Relaxed structures from a DFT study of a neutral S atom on Si's site in Cl-covered Si(001)-2×1

They can include metastable forms and reference structures, such as a clean host or a free molecule. Learned potentials proposed many of the starting structures, and made any amorphous part.

A slab (Cl16H32SSi223), relaxed in r2SCAN+rVV10 with the first 64 atoms held:
272
Lattice="15.3748 0 0 0 15.3748 0 0 0 32.5" pbc="T T F"
H 1.133 1.922 6
H 2.711 1.922 6
H 4.977 1.922 6
H 6.554 1.922 6
H 8.82 1.922 6
H 10.398 1.922 6
H 12.664 1.922 6
H 14.242 1.922 6
H 1.133 5.766 6
H 2.711 5.766 6
H 4.977 5.766 6
H 6.554 5.766 6
H 8.82 5.766 6
H 10.398 5.766 6
H 12.664 5.766 6
H 14.242 5.766 6
H 1.133 9.609 6
H 2.711 9.609 6
H 4.977 9.609 6
H 6.554 9.609 6
H 8.82 9.609 6
H 10.398 9.609 6
H 12.664 9.609 6
H 14.242 9.609 6
H 1.133 13.453 6
H 2.711 13.453 6
H 4.977 13.453 6
H 6.554 13.453 6
H 8.82 13.453 6
H 10.398 13.453 6
H 12.664 13.453 6
H 14.242 13.453 6
Si 0 1.922 6.968
Si 3.844 1.922 6.968
Si 7.687 1.922 6.968
Si 11.531 1.922 6.968
Si 0 5.766 6.968
Si 3.844 5.766 6.968
Si 7.687 5.766 6.968
Si 11.531 5.766 6.968
Si 0 9.609 6.968
Si 3.844 9.609 6.968
Si 7.687 9.609 6.968
Si 11.531 9.609 6.968
Si 0 13.453 6.968
Si 3.844 13.453 6.968
Si 7.687 13.453 6.968
Si 11.531 13.453 6.968
Si 0 0 8.327
Si 3.844 0 8.327
Si 7.687 0 8.327
Si 11.531 0 8.327
Si 0 3.844 8.327
Si 3.844 3.844 8.327
Si 7.687 3.844 8.327
Si 11.531 3.844 8.327
Si 0 7.687 8.327
Si 3.844 7.687 8.327
Si 7.687 7.687 8.327
Si 11.531 7.687 8.327
Si 0 11.531 8.327
Si 3.844 11.531 8.327
Si 7.687 11.531 8.327
Si 11.531 11.531 8.327
Si 1.922 0.002 9.684
Si 5.764 0 9.688
Si 9.608 0 9.681
Si 1.922 3.844 9.683
Si 5.765 3.844 9.687
Si 9.608 3.843 9.682
Si 13.453 3.844 9.687
Si 1.922 7.687 9.683
Si 5.765 7.688 9.687
Si 9.608 7.688 9.682
Si 13.453 7.688 9.687
Si 1.922 11.528 9.684
Si 5.764 11.531 9.687
Si 9.608 11.531 9.681
Si 13.455 11.535 9.683
Si 13.455 15.371 9.683
Si 1.925 1.925 11.043
Si 5.764 1.922 11.048
Si 9.61 1.921 11.036
Si 13.459 1.916 11.038
Si 1.922 5.766 11.042
Si 5.766 5.766 11.049
Si 9.608 5.765 11.037
Si 13.449 5.766 11.049
Si 1.925 9.606 11.044
Si 5.764 9.609 11.048
Si 9.609 9.61 11.036
Si 13.458 9.615 11.039
Si 1.917 13.453 11.037
Si 5.761 13.453 11.048
Si 9.605 13.453 11.037
Si 13.448 13.453 11.048
Si 0.006 1.923 12.401
Si 3.842 1.929 12.411
Si 7.691 1.921 12.4
Si 11.533 1.913 12.386
Si 0.003 5.766 12.403
Si 3.841 5.766 12.407
Si 7.692 5.765 12.403
Si 11.521 5.766 12.403
Si 0.005 9.609 12.401
Si 3.842 9.604 12.411
Si 7.691 9.61 12.4
Si 11.533 9.618 12.387
Si 0.001 13.453 12.401
Si 3.831 13.453 12.4
Si 7.688 13.453 12.4
Si 11.518 13.453 12.402
Si 11.527 3.833 13.745
Si 11.525 7.699 13.745
Si 0.001 0.001 13.76
Si 3.825 0.001 13.76
Si 7.689 0.001 13.759
Si 11.513 0.001 13.757
Si 0.008 3.844 13.763
Si 7.698 3.841 13.76
Si 3.844 3.857 13.779
Si 0.007 7.688 13.763
Si 3.843 7.676 13.779
Si 7.698 7.689 13.76
Si 0.001 11.53 13.76
Si 3.824 11.532 13.76
Si 7.689 11.531 13.76
Si 11.513 11.531 13.758
Si 1.912 0.001 15.14
Si 9.599 0 15.138
Si 13.442 0.001 15.098
Si 1.921 3.846 15.145
Si 5.784 3.846 15.121
Si 9.62 3.827 15.114
Si 13.446 3.844 15.098
Si 1.92 7.687 15.144
Si 5.784 7.686 15.121
Si 9.619 7.703 15.114
Si 13.446 7.688 15.098
Si 1.912 11.532 15.14
Si 5.755 11.535 15.097
Si 9.598 11.531 15.139
Si 13.442 11.531 15.098
Si 5.755 15.371 15.096
Si 5.746 1.915 16.449
Si 13.439 1.923 16.447
Si 9.779 5.764 16.364
Si 13.454 5.766 16.446
Si 5.747 9.615 16.448
Si 13.439 9.609 16.447
Si 13.439 13.454 16.447
Si 1.906 1.923 16.508
Si 9.594 1.926 16.501
Si 1.918 5.767 16.511
Si 5.688 5.766 16.461
Si 1.906 9.61 16.509
Si 9.592 9.606 16.501
Si 1.908 13.453 16.507
Si 5.751 13.453 16.451
Si 9.595 13.453 16.505
Si 3.854 1.923 17.841
Si 7.636 1.936 17.823
Si 11.544 1.925 17.833
Si 15.327 1.923 17.838
Si 11.573 5.766 17.831
Si 15.34 5.767 17.838
Si 3.855 9.61 17.841
Si 7.635 9.598 17.825
Si 11.544 9.607 17.833
Si 15.327 9.61 17.839
Si 3.858 13.454 17.838
Si 7.641 13.454 17.835
Si 11.546 13.454 17.833
Si 15.328 13.454 17.837
Si 3.845 5.767 17.872
S 7.573 5.768 17.893
Si 3.866 0.001 19.198
Si 7.622 0.013 19.193
Si 11.558 0.002 19.19
Si 15.311 0.001 19.196
Si 3.85 3.84 19.209
Si 15.305 3.846 19.195
Si 11.556 3.85 19.19
Si 3.85 7.694 19.211
Si 11.556 7.682 19.19
Si 15.304 7.687 19.196
Si 3.865 11.532 19.198
Si 7.62 11.521 19.194
Si 11.557 11.53 19.19
Si 15.311 11.532 19.196
Si 7.577 3.79 19.253
Si 7.577 7.747 19.258
Si 9.581 3.869 20.44
Si 9.581 7.666 20.443
Si 1.899 0.002 20.466
Si 9.588 0.005 20.451
Si 1.885 3.842 20.473
Si 1.885 7.693 20.474
Si 1.899 11.531 20.465
Si 9.587 11.528 20.452
Si 5.743 0.007 20.643
Si 13.432 0.002 20.64
Si 13.427 3.846 20.642
Si 13.427 7.687 20.643
Si 5.742 11.528 20.644
Si 13.431 11.531 20.64
Si 5.711 3.851 20.664
Si 5.71 7.686 20.667
Si 1.893 1.92 21.799
Si 9.57 1.935 21.766
Si 1.891 5.767 21.797
Si 9.58 5.766 21.793
Si 1.893 9.615 21.801
Si 9.573 9.599 21.769
Si 1.896 13.454 21.792
Si 9.581 13.454 21.778
Si 5.733 1.922 22.046
Si 13.428 1.923 22.033
Si 13.427 5.767 22.036
Si 5.731 9.614 22.048
Si 13.428 9.61 22.033
Si 5.737 13.455 22.033
Si 13.428 13.453 22.03
Si 5.725 5.768 22.058
Si 0.065 1.922 23.284
Si 3.715 1.92 23.292
Si 7.757 1.928 23.27
Si 11.401 1.929 23.258
Si 0.065 5.767 23.286
Si 3.709 5.767 23.296
Si 7.753 5.767 23.282
Si 11.409 5.767 23.276
Si 0.064 9.614 23.285
Si 3.714 9.615 23.295
Si 7.757 9.607 23.27
Si 11.403 9.607 23.262
Si 0.066 13.455 23.278
Si 3.719 13.454 23.282
Si 7.756 13.455 23.268
Si 11.408 13.454 23.265
Si 8.375 0.002 24.479
Si 10.789 0.004 24.473
Si 0.68 3.844 24.499
Si 3.096 3.841 24.506
Si 8.374 3.845 24.492
Si 10.79 3.844 24.486
Si 0.679 7.691 24.499
Si 3.095 7.693 24.506
Si 8.374 7.69 24.491
Si 10.79 7.69 24.486
Si 0.679 11.537 24.499
Si 3.095 11.537 24.503
Si 8.375 11.532 24.479
Si 10.79 11.531 24.475
Si 0.68 15.373 24.497
Si 3.096 15.372 24.501
Cl 7.667 0.007 26.412
Cl 11.5 0.013 26.405
Cl 3.801 3.843 26.439
Cl 7.666 3.843 26.425
Cl 11.501 3.841 26.418
Cl 15.347 3.843 26.432
Cl 3.8 7.69 26.44
Cl 7.666 7.69 26.424
Cl 11.5 7.691 26.418
Cl 15.346 7.692 26.432
Cl 3.802 11.539 26.436
Cl 7.666 11.527 26.412
Cl 11.497 11.526 26.409
Cl 15.343 11.54 26.431
Cl 3.802 15.37 26.435
Cl 15.346 15.37 26.43

A slab (Cl16H32SSi223), relaxed in r2SCAN+rVV10 with the first 64 atoms held:
272
Lattice="15.3748 0 0 0 15.3748 0 0 0 32.5" pbc="T T F"
H 1.133 1.922 6
H 2.711 1.922 6
H 4.977 1.922 6
H 6.554 1.922 6
H 8.82 1.922 6
H 10.398 1.922 6
H 12.664 1.922 6
H 14.242 1.922 6
H 1.133 5.766 6
H 2.711 5.766 6
H 4.977 5.766 6
H 6.554 5.766 6
H 8.82 5.766 6
H 10.398 5.766 6
H 12.664 5.766 6
H 14.242 5.766 6
H 1.133 9.609 6
H 2.711 9.609 6
H 4.977 9.609 6
H 6.554 9.609 6
H 8.82 9.609 6
H 10.398 9.609 6
H 12.664 9.609 6
H 14.242 9.609 6
H 1.133 13.453 6
H 2.711 13.453 6
H 4.977 13.453 6
H 6.554 13.453 6
H 8.82 13.453 6
H 10.398 13.453 6
H 12.664 13.453 6
H 14.242 13.453 6
Si 0 1.922 6.968
Si 3.844 1.922 6.968
Si 7.687 1.922 6.968
Si 11.531 1.922 6.968
Si 0 5.766 6.968
Si 3.844 5.766 6.968
Si 7.687 5.766 6.968
Si 11.531 5.766 6.968
Si 0 9.609 6.968
Si 3.844 9.609 6.968
Si 7.687 9.609 6.968
Si 11.531 9.609 6.968
Si 0 13.453 6.968
Si 3.844 13.453 6.968
Si 7.687 13.453 6.968
Si 11.531 13.453 6.968
Si 0 0 8.327
Si 3.844 0 8.327
Si 7.687 0 8.327
Si 11.531 0 8.327
Si 0 3.844 8.327
Si 3.844 3.844 8.327
Si 7.687 3.844 8.327
Si 11.531 3.844 8.327
Si 0 7.687 8.327
Si 3.844 7.687 8.327
Si 7.687 7.687 8.327
Si 11.531 7.687 8.327
Si 0 11.531 8.327
Si 3.844 11.531 8.327
Si 7.687 11.531 8.327
Si 11.531 11.531 8.327
Si 1.923 0 9.681
Si 5.768 0.001 9.689
Si 9.61 0 9.683
Si 13.454 0 9.687
Si 1.922 3.842 9.679
Si 5.768 3.842 9.687
Si 9.605 3.847 9.689
Si 13.454 3.843 9.687
Si 1.922 7.688 9.681
Si 5.762 7.688 9.68
Si 9.611 7.687 9.679
Si 13.453 7.687 9.688
Si 1.922 11.534 9.679
Si 5.767 11.535 9.685
Si 9.605 11.525 9.69
Si 13.454 11.531 9.687
Si 1.926 1.921 11.036
Si 9.616 1.924 11.04
Si 13.458 1.922 11.048
Si 1.916 5.763 11.033
Si 5.747 5.771 11.039
Si 9.616 5.779 11.045
Si 13.455 5.765 11.048
Si 1.914 9.612 11.032
Si 5.744 9.607 11.035
Si 9.613 9.593 11.048
Si 13.454 9.608 11.048
Si 1.926 13.453 11.037
Si 9.616 13.45 11.04
Si 13.458 13.453 11.048
Si 5.772 1.925 11.052
Si 5.772 13.451 11.052
Si 7.674 5.699 12.344
Si 7.666 9.677 12.342
Si 0.012 1.921 12.4
Si 3.843 1.921 12.4
Si 7.703 1.933 12.402
Si 11.532 1.922 12.404
Si 0.008 5.765 12.402
Si 3.828 5.761 12.394
Si 11.531 5.769 12.404
Si 0.007 9.608 12.402
Si 3.828 9.615 12.393
Si 11.53 9.606 12.405
Si 7.702 13.442 12.402
Si 0.012 13.453 12.401
Si 3.842 13.454 12.401
Si 11.532 13.452 12.403
Si 3.839 7.689 13.736
S 7.675 7.689 13.727
Si 0.019 -0.001 13.76
Si 3.843 0 13.761
Si 7.71 0 13.763
Si 11.531 0 13.763
Si 0.017 3.842 13.759
Si 3.841 3.842 13.758
Si 11.529 3.845 13.762
Si 7.707 3.852 13.776
Si 0.028 7.686 13.759
Si 11.545 7.686 13.76
Si 0.017 11.531 13.758
Si 3.841 11.533 13.759
Si 7.705 11.523 13.775
Si 11.529 11.53 13.762
Si 1.932 -0.001 15.14
Si 5.777 0 15.097
Si 9.622 -0.001 15.143
Si 13.463 0 15.1
Si 1.93 3.842 15.139
Si 5.773 3.836 15.099
Si 9.621 3.843 15.149
Si 13.463 3.842 15.099
Si 1.944 7.687 15.137
Si 5.712 7.691 15.113
Si 13.469 7.687 15.098
Si 1.93 11.532 15.138
Si 5.774 11.538 15.1
Si 9.621 11.53 15.147
Si 13.463 11.531 15.099
Si 9.773 7.681 15.259
Si 13.466 1.921 16.449
Si 5.805 5.762 16.433
Si 13.467 5.765 16.447
Si 5.802 9.615 16.436
Si 13.466 9.608 16.447
Si 13.466 13.452 16.45
Si 1.935 1.921 16.507
Si 5.781 1.918 16.451
Si 9.625 1.919 16.511
Si 9.636 5.747 16.53
Si 1.943 5.766 16.502
Si 1.942 9.609 16.502
Si 9.634 9.621 16.525
Si 1.935 13.453 16.507
Si 5.78 13.457 16.452
Si 9.624 13.453 16.51
Si 3.889 1.921 17.837
Si 7.673 1.921 17.839
Si 11.579 1.92 17.841
Si 15.358 1.922 17.837
Si 3.904 5.774 17.821
Si 7.679 5.76 17.84
Si 11.587 5.758 17.847
Si 15.363 5.765 17.833
Si 3.901 9.602 17.823
Si 7.678 9.613 17.839
Si 11.584 9.615 17.844
Si 15.361 9.609 17.833
Si 3.888 13.454 17.837
Si 7.672 13.452 17.839
Si 11.578 13.452 17.841
Si 15.358 13.452 17.837
Si 3.906 0 19.197
Si 7.66 -0.001 19.199
Si 11.594 -0.001 19.198
Si 15.346 -0.001 19.197
Si 3.915 3.847 19.189
Si 7.663 3.84 19.2
Si 11.606 3.836 19.208
Si 15.349 3.844 19.196
Si 3.913 7.687 19.189
Si 7.662 7.687 19.194
Si 11.593 7.687 19.194
Si 15.347 7.687 19.192
Si 3.912 11.528 19.19
Si 7.661 11.532 19.199
Si 11.603 11.536 19.207
Si 15.349 11.53 19.196
Si 1.939 -0.001 20.461
Si 9.627 -0.001 20.464
Si 1.945 3.846 20.455
Si 9.633 3.842 20.463
Si 1.943 7.687 20.454
Si 9.629 7.687 20.461
Si 1.944 11.529 20.457
Si 9.631 11.532 20.463
Si 5.784 0 20.645
Si 13.471 -0.001 20.648
Si 5.786 3.843 20.645
Si 5.787 7.687 20.643
Si 13.47 7.687 20.643
Si 5.785 11.53 20.645
Si 13.479 3.837 20.654
Si 13.478 11.535 20.653
Si 1.943 1.923 21.786
Si 9.63 1.921 21.791
Si 1.943 5.766 21.784
Si 9.629 5.764 21.788
Si 1.944 9.607 21.784
Si 9.628 9.609 21.788
Si 1.943 13.451 21.787
Si 9.629 13.453 21.791
Si 5.786 1.921 22.038
Si 13.478 1.918 22.045
Si 5.786 5.765 22.037
Si 13.473 5.765 22.037
Si 5.787 9.608 22.036
Si 13.473 9.608 22.038
Si 5.786 13.452 22.037
Si 13.478 13.455 22.045
Si 0.122 1.919 23.282
Si 3.768 1.922 23.277
Si 7.804 1.921 23.279
Si 11.456 1.92 23.281
Si 0.118 5.766 23.275
Si 3.767 5.765 23.275
Si 7.804 5.764 23.278
Si 11.454 5.765 23.278
Si 0.119 9.608 23.275
Si 3.768 9.608 23.275
Si 7.804 9.609 23.278
Si 11.454 9.608 23.277
Si 0.121 13.455 23.282
Si 3.768 13.452 23.276
Si 7.804 13.453 23.279
Si 11.456 13.452 23.28
Si 0.743 -0.001 24.498
Si 3.157 -0.001 24.492
Si 8.421 -0.001 24.495
Si 10.837 -0.001 24.495
Si 0.735 3.844 24.491
Si 3.151 3.844 24.49
Si 8.421 3.843 24.492
Si 10.838 3.843 24.493
Si 0.735 7.687 24.49
Si 3.151 7.687 24.49
Si 8.42 7.687 24.492
Si 10.837 7.687 24.492
Si 0.736 11.529 24.49
Si 3.152 11.529 24.49
Si 8.42 11.531 24.493
Si 10.837 11.53 24.492
Cl 3.873 0 26.422
Cl 7.716 0 26.429
Cl 0.027 3.848 26.424
Cl 3.859 3.846 26.423
Cl 7.714 3.844 26.426
Cl 11.543 3.845 26.426
Cl 0.027 7.687 26.423
Cl 3.859 7.687 26.423
Cl 7.713 7.686 26.425
Cl 11.543 7.687 26.425
Cl 0.029 11.525 26.424
Cl 3.861 11.529 26.422
Cl 7.715 11.53 26.426
Cl 11.543 11.528 26.426
Cl 0.036 15.373 26.431
Cl 11.544 15.373 26.428

A slab (Cl15H32SSi223, net moment 1 μB), relaxed in r2SCAN+rVV10 with the first 64 atoms held:
271
Lattice="15.3748 0 0 0 15.3748 0 0 0 32.5" pbc="T T F"
H 1.133 1.922 6
H 2.711 1.922 6
H 4.977 1.922 6
H 6.554 1.922 6
H 8.82 1.922 6
H 10.398 1.922 6
H 12.664 1.922 6
H 14.242 1.922 6
H 1.133 5.766 6
H 2.711 5.766 6
H 4.977 5.766 6
H 6.554 5.766 6
H 8.82 5.766 6
H 10.398 5.766 6
H 12.664 5.766 6
H 14.242 5.766 6
H 1.133 9.609 6
H 2.711 9.609 6
H 4.977 9.609 6
H 6.554 9.609 6
H 8.82 9.609 6
H 10.398 9.609 6
H 12.664 9.609 6
H 14.242 9.609 6
H 1.133 13.453 6
H 2.711 13.453 6
H 4.977 13.453 6
H 6.554 13.453 6
H 8.82 13.453 6
H 10.398 13.453 6
H 12.664 13.453 6
H 14.242 13.453 6
Si 0 1.922 6.968
Si 3.844 1.922 6.968
Si 7.687 1.922 6.968
Si 11.531 1.922 6.968
Si 0 5.766 6.968
Si 3.844 5.766 6.968
Si 7.687 5.766 6.968
Si 11.531 5.766 6.968
Si 0 9.609 6.968
Si 3.844 9.609 6.968
Si 7.687 9.609 6.968
Si 11.531 9.609 6.968
Si 0 13.453 6.968
Si 3.844 13.453 6.968
Si 7.687 13.453 6.968
Si 11.531 13.453 6.968
Si 0 0 8.327
Si 3.844 0 8.327
Si 7.687 0 8.327
Si 11.531 0 8.327
Si 0 3.844 8.327
Si 3.844 3.844 8.327
Si 7.687 3.844 8.327
Si 11.531 3.844 8.327
Si 0 7.687 8.327
Si 3.844 7.687 8.327
Si 7.687 7.687 8.327
Si 11.531 7.687 8.327
Si 0 11.531 8.327
Si 3.844 11.531 8.327
Si 7.687 11.531 8.327
Si 11.531 11.531 8.327
Si 1.922 0 9.68
Si 5.765 0 9.687
Si 9.609 0 9.681
Si 13.453 0 9.687
Si 1.922 3.844 9.681
Si 5.765 3.844 9.687
Si 9.609 3.844 9.681
Si 13.453 3.844 9.687
Si 1.922 7.687 9.681
Si 5.765 7.687 9.687
Si 9.609 7.687 9.682
Si 13.453 7.687 9.688
Si 1.922 11.531 9.68
Si 5.765 11.531 9.687
Si 9.609 11.531 9.681
Si 13.453 11.532 9.687
Si 1.922 1.922 11.035
Si 5.765 1.921 11.048
Si 9.609 1.922 11.037
Si 13.454 1.922 11.048
Si 1.922 5.765 11.037
Si 5.765 5.765 11.049
Si 9.609 5.765 11.038
Si 13.453 5.765 11.048
Si 1.922 9.61 11.037
Si 5.765 9.609 11.048
Si 9.609 9.609 11.038
Si 13.453 9.61 11.048
Si 1.922 13.453 11.035
Si 5.765 13.453 11.048
Si 9.609 13.453 11.037
Si 13.454 13.454 11.049
Si 0.009 1.921 12.4
Si 3.836 1.922 12.401
Si 7.693 1.921 12.401
Si 11.525 1.921 12.401
Si 0.007 5.765 12.402
Si 3.836 5.765 12.402
Si 7.693 5.765 12.402
Si 11.525 5.765 12.402
Si 0.007 9.61 12.402
Si 3.836 9.61 12.402
Si 7.693 9.609 12.402
Si 11.525 9.61 12.402
Si 0.009 13.453 12.4
Si 3.836 13.453 12.401
Si 7.693 13.453 12.401
Si 11.525 13.454 12.401
Si 0.015 0 13.758
Si 3.83 0 13.761
Si 7.696 0 13.761
Si 11.522 0 13.761
Si 0.012 3.842 13.76
Si 3.832 3.843 13.761
Si 7.696 3.842 13.761
Si 11.522 3.843 13.76
Si 0.011 7.687 13.76
Si 3.832 7.688 13.76
Si 7.696 7.687 13.76
Si 11.522 7.687 13.76
Si 0.011 11.533 13.76
Si 3.832 11.532 13.761
Si 7.696 11.532 13.761
Si 11.522 11.532 13.76
Si 1.922 0.001 15.147
Si 5.761 0 15.096
Si 9.609 0 15.141
Si 13.458 0 15.093
Si 1.921 3.842 15.143
Si 5.764 3.842 15.098
Si 9.609 3.841 15.139
Si 13.455 3.84 15.097
Si 1.921 7.688 15.143
Si 5.763 7.688 15.097
Si 9.61 7.687 15.139
Si 13.454 7.687 15.097
Si 1.921 11.533 15.143
Si 5.764 11.533 15.098
Si 9.609 11.533 15.14
Si 13.455 11.534 15.097
Si 5.761 1.919 16.449
Si 13.457 1.917 16.447
Si 5.763 5.765 16.446
Si 13.456 5.763 16.445
Si 5.762 9.61 16.447
Si 13.456 9.611 16.445
Si 5.761 13.455 16.449
Si 13.457 13.457 16.447
Si 1.923 1.923 16.517
Si 9.608 1.921 16.51
Si 1.921 5.765 16.51
Si 9.609 5.764 16.505
Si 1.921 9.611 16.51
Si 9.609 9.61 16.505
Si 1.922 13.452 16.516
Si 9.608 13.454 16.51
Si 3.877 1.924 17.847
Si 7.651 1.916 17.835
Si 11.567 1.912 17.832
Si 15.342 1.923 17.844
Si 3.874 5.764 17.838
Si 7.655 5.763 17.831
Si 11.565 5.76 17.829
Si 15.343 5.764 17.84
Si 3.874 9.612 17.838
Si 7.654 9.612 17.831
Si 11.565 9.614 17.828
Si 15.342 9.61 17.84
Si 3.876 13.453 17.846
Si 7.651 13.458 17.835
Si 11.566 13.462 17.833
Si 15.342 13.451 17.844
Si 3.89 0.001 19.205
Si 7.641 0 19.203
Si 11.57 0 19.205
Si 15.327 -0.001 19.201
Si 7.635 3.84 19.187
Si 11.586 3.834 19.183
Si 15.326 3.846 19.204
Si 3.894 3.85 19.208
Si 3.884 7.688 19.193
Si 7.641 7.687 19.185
Si 11.585 7.687 19.175
Si 15.33 7.687 19.199
Si 3.892 11.528 19.207
Si 7.634 11.534 19.187
Si 11.584 11.54 19.184
Si 15.326 11.527 19.205
Si 9.609 3.809 20.427
Si 9.62 7.687 20.429
Si 9.607 11.562 20.429
Si 1.92 0 20.466
Si 9.604 -0.001 20.477
Si 1.922 3.845 20.466
Si 1.922 7.688 20.465
Si 1.921 11.532 20.466
Si 5.762 7.689 20.634
Si 13.445 7.687 20.642
Si 5.766 0 20.655
Si 13.448 -0.001 20.65
Si 13.447 3.843 20.653
Si 5.78 3.852 20.662
Si 5.777 11.525 20.659
Si 13.445 11.528 20.654
Si 9.628 5.738 21.705
Si 9.622 9.634 21.709
Si 1.919 1.922 21.793
Si 9.601 1.924 21.796
Si 1.922 5.767 21.793
Si 1.921 9.609 21.793
Si 9.599 13.448 21.796
Si 1.918 13.454 21.793
Si 5.767 1.926 22.048
Si 13.447 1.921 22.043
Si 5.77 5.789 22.049
Si 13.442 5.776 22.043
Si 5.766 9.59 22.046
Si 13.439 9.596 22.045
Si 5.766 13.449 22.048
Si 13.446 13.452 22.044
Si 7.848 5.736 23.195
Si 11.388 5.736 23.247
Si 7.839 9.642 23.196
Si 11.384 9.633 23.25
Si 0.092 1.922 23.282
Si 3.745 1.921 23.281
Si 7.781 1.938 23.291
Si 11.427 1.914 23.28
Si 0.092 5.768 23.283
Si 3.746 5.769 23.291
Si 0.09 9.608 23.283
Si 3.745 9.605 23.29
Si 7.78 13.436 23.291
Si 0.092 13.454 23.282
Si 3.744 13.453 23.282
Si 11.425 13.456 23.281
S 8.393 7.678 24.342
Si 10.702 7.681 24.365
Si 0.711 0 24.496
Si 3.127 0 24.496
Si 8.396 0 24.487
Si 0.71 3.844 24.493
Si 3.127 3.842 24.496
Si 10.803 3.831 24.487
Si 8.402 3.866 24.494
Si 0.705 7.688 24.5
Si 3.124 7.688 24.506
Si 0.709 11.532 24.493
Si 3.126 11.533 24.496
Si 8.399 11.509 24.494
Si 10.799 11.54 24.488
Si 10.806 15.373 24.49
Cl 0.006 0 26.43
Cl 3.834 0.001 26.43
Cl 7.692 0.001 26.424
Cl 11.524 -0.001 26.421
Cl 0.01 3.847 26.43
Cl 3.821 3.839 26.434
Cl 11.542 3.874 26.409
Cl 7.651 3.961 26.409
Cl 3.858 7.688 26.432
Cl 11.165 7.686 26.361
Cl 15.338 7.688 26.423
Cl 7.648 11.418 26.411
Cl 0.008 11.53 26.429
Cl 3.82 11.535 26.435
Cl 11.539 11.499 26.41
